Relaxed surfaces of ScHf4N5 (I4/m)

Miller indices refer to the conventional cell with roughly a = 7.1 Å, c = 4.5 Å. A slab's termination, or an adsorbate's site, needn't be the most stable one. Unless it was free, the lattice is the bulk crystal's, which may come from another functional.

A (001) slab with H added as an adsorbate (1 H, 16 Hf, 20 N and 4 Sc atoms), relaxed in r2SCAN with the first 20 atoms held:
41
Lattice="7.1387 0 0 0 7.1387 0 0 0 21.7788" pbc="T T F"
N 4.972 0.716 6.231
N 0.716 2.166 6.231
N 3.569 3.569 6.186
N 6.422 4.972 6.231
N 2.166 6.422 6.231
Sc 0 0 6.314
Hf 2.839 1.429 6.364
Hf 5.709 2.839 6.364
Hf 1.429 4.3 6.364
Hf 4.3 5.709 6.364
N 0 0 8.434
N 2.861 1.43 8.419
N 5.708 2.861 8.419
N 1.43 4.277 8.419
N 4.277 5.708 8.419
Hf 5.014 0.717 8.588
Hf 0.717 2.125 8.588
Sc 3.569 3.569 8.566
Hf 6.422 5.014 8.588
Hf 2.125 6.422 8.588
Sc 7.11 0.014 10.725
Hf 2.87 1.436 10.704
Hf 5.679 2.825 10.704
Hf 1.448 4.284 10.692
Hf 4.296 5.727 10.703
N 3.57 3.572 10.844
N 4.992 0.711 10.853
N 0.707 2.138 10.861
N 6.429 4.996 10.858
N 2.133 6.432 10.858
Hf 0.725 2.14 12.919
Hf 6.404 5.003 12.917
Hf 2.138 6.411 12.917
N 0.014 0 13.047
N 2.836 1.406 12.999
N 5.734 2.867 13.003
Sc 3.568 3.57 12.979
N 1.4 4.287 13.036
N 4.283 5.723 13.002
Hf 4.992 0.734 13.147
H 4.964 0.747 15.055

A (001) slab with H added as an adsorbate (1 H, 16 Hf, 20 N and 4 Sc atoms), relaxed in r2SCAN with the first 20 atoms held:
41
Lattice="7.1387 0 0 0 7.1387 0 0 0 21.7788" pbc="T T F"
N 4.972 0.716 6.231
N 0.716 2.166 6.231
N 3.569 3.569 6.186
N 6.422 4.972 6.231
N 2.166 6.422 6.231
Sc 0 0 6.314
Hf 2.839 1.429 6.364
Hf 5.709 2.839 6.364
Hf 1.429 4.3 6.364
Hf 4.3 5.709 6.364
N 0 0 8.434
N 2.861 1.43 8.419
N 5.708 2.861 8.419
N 1.43 4.277 8.419
N 4.277 5.708 8.419
Hf 5.014 0.717 8.588
Hf 0.717 2.125 8.588
Sc 3.569 3.569 8.566
Hf 6.422 5.014 8.588
Hf 2.125 6.422 8.588
Sc 0 0 10.735
Hf 2.844 1.43 10.701
Hf 5.679 2.825 10.697
Hf 1.46 4.314 10.697
Hf 4.295 5.708 10.701
N 3.569 3.569 10.821
N 4.997 0.71 10.905
N 0.699 2.15 10.86
N 6.44 4.989 10.86
N 2.141 6.429 10.905
N 2.81 1.491 12.897
Hf 0.717 2.134 12.92
Hf 6.422 5.005 12.92
N 4.328 5.647 12.897
Sc 3.569 3.569 12.953
N 0 0 13.113
Hf 4.923 0.696 13.053
N 5.726 2.847 13.053
N 1.413 4.291 13.053
Hf 2.215 6.443 13.053
H 3.569 0 14.647

A (001) slab with N added as an adsorbate (16 Hf, 21 N and 4 Sc atoms), relaxed in r2SCAN with the first 20 atoms held:
41
Lattice="7.1387 0 0 0 7.1387 0 0 0 21.7788" pbc="T T F"
N 4.972 0.716 6.231
N 0.716 2.166 6.231
N 3.569 3.569 6.186
N 6.422 4.972 6.231
N 2.166 6.422 6.231
Sc 0 0 6.314
Hf 2.839 1.429 6.364
Hf 5.709 2.839 6.364
Hf 1.429 4.3 6.364
Hf 4.3 5.709 6.364
N 0 0 8.434
N 2.861 1.43 8.419
N 5.708 2.861 8.419
N 1.43 4.277 8.419
N 4.277 5.708 8.419
Hf 5.014 0.717 8.588
Hf 0.717 2.125 8.588
Sc 3.569 3.569 8.566
Hf 6.422 5.014 8.588
Hf 2.125 6.422 8.588
Hf 2.849 1.394 10.724
Hf 5.675 2.805 10.72
Hf 1.464 4.334 10.72
Hf 4.29 5.745 10.724
Sc 0 0 10.77
N 3.569 3.569 10.823
N 4.99 0.718 10.895
N 0.689 2.151 10.879
N 6.449 4.988 10.879
N 2.149 6.42 10.895
N 2.773 1.529 12.84
N 4.366 5.61 12.84
Hf 0.703 2.133 12.942
Hf 6.436 5.006 12.942
Sc 3.569 3.569 12.96
N 5.722 2.858 13.056
N 1.417 4.281 13.056
N 0 0 13.162
Hf 4.863 0.655 13.362
Hf 2.275 6.483 13.362
N 3.569 0 14.716

A (001) slab with N added as an adsorbate (16 Hf, 21 N and 4 Sc atoms), relaxed in r2SCAN with the first 20 atoms held:
41
Lattice="7.1387 0 0 0 7.1387 0 0 0 21.7788" pbc="T T F"
N 4.972 0.716 6.231
N 0.716 2.166 6.231
N 3.569 3.569 6.186
N 6.422 4.972 6.231
N 2.166 6.422 6.231
Sc 0 0 6.314
Hf 2.839 1.429 6.364
Hf 5.709 2.839 6.364
Hf 1.429 4.3 6.364
Hf 4.3 5.709 6.364
N 0 0 8.434
N 2.861 1.43 8.419
N 5.708 2.861 8.419
N 1.43 4.277 8.419
N 4.277 5.708 8.419
Hf 5.014 0.717 8.588
Hf 0.717 2.125 8.588
Sc 3.569 3.569 8.566
Hf 6.422 5.014 8.588
Hf 2.125 6.422 8.588
Sc 0 0 10.684
Hf 2.852 1.435 10.696
Hf 5.704 2.852 10.696
Hf 1.435 4.286 10.696
Hf 4.286 5.704 10.696
N 3.569 3.569 10.849
N 4.974 0.719 10.884
N 0.719 2.165 10.884
N 6.419 4.974 10.884
N 2.165 6.419 10.884
N 0 0 12.696
Hf 5.023 0.714 12.995
N 2.874 1.402 13.041
Hf 0.714 2.116 12.995
N 5.736 2.874 13.041
Sc 3.569 3.569 12.978
N 1.402 4.264 13.041
Hf 6.425 5.023 12.995
N 4.264 5.736 13.041
Hf 2.116 6.425 12.995
N 0 0 14.127

A (001) slab (16 Hf, 20 N and 4 Sc atoms), relaxed in r2SCAN with the first 20 atoms held:
40
Lattice="7.1387 0 0 0 7.1387 0 0 0 21.7788" pbc="T T F"
N 4.972 0.716 6.231
N 0.716 2.166 6.231
N 3.569 3.569 6.186
N 6.422 4.972 6.231
N 2.166 6.422 6.231
Sc 0 0 6.314
Hf 2.839 1.429 6.364
Hf 5.709 2.839 6.364
Hf 1.429 4.3 6.364
Hf 4.3 5.709 6.364
N 0 0 8.434
N 2.861 1.43 8.419
N 5.708 2.861 8.419
N 1.43 4.277 8.419
N 4.277 5.708 8.419
Hf 5.014 0.717 8.588
Hf 0.717 2.125 8.588
Sc 3.569 3.569 8.566
Hf 6.422 5.014 8.588
Hf 2.125 6.422 8.588
Sc 0 0 10.711
Hf 2.854 1.444 10.691
Hf 5.694 2.853 10.691
Hf 1.444 4.286 10.691
Hf 4.285 5.695 10.691
N 0.707 2.138 10.85
N 3.569 3.569 10.834
N 6.431 5.001 10.85
N 5.001 0.706 10.851
N 2.138 6.432 10.851
Hf 5 0.732 12.91
Hf 0.733 2.139 12.91
Hf 6.406 4.999 12.91
Hf 2.139 6.407 12.91
N 2.854 1.403 13.042
N 5.736 2.854 13.041
Sc 3.569 3.569 12.962
N 1.402 4.285 13.041
N 4.285 5.736 13.042
N 0 0 13.086
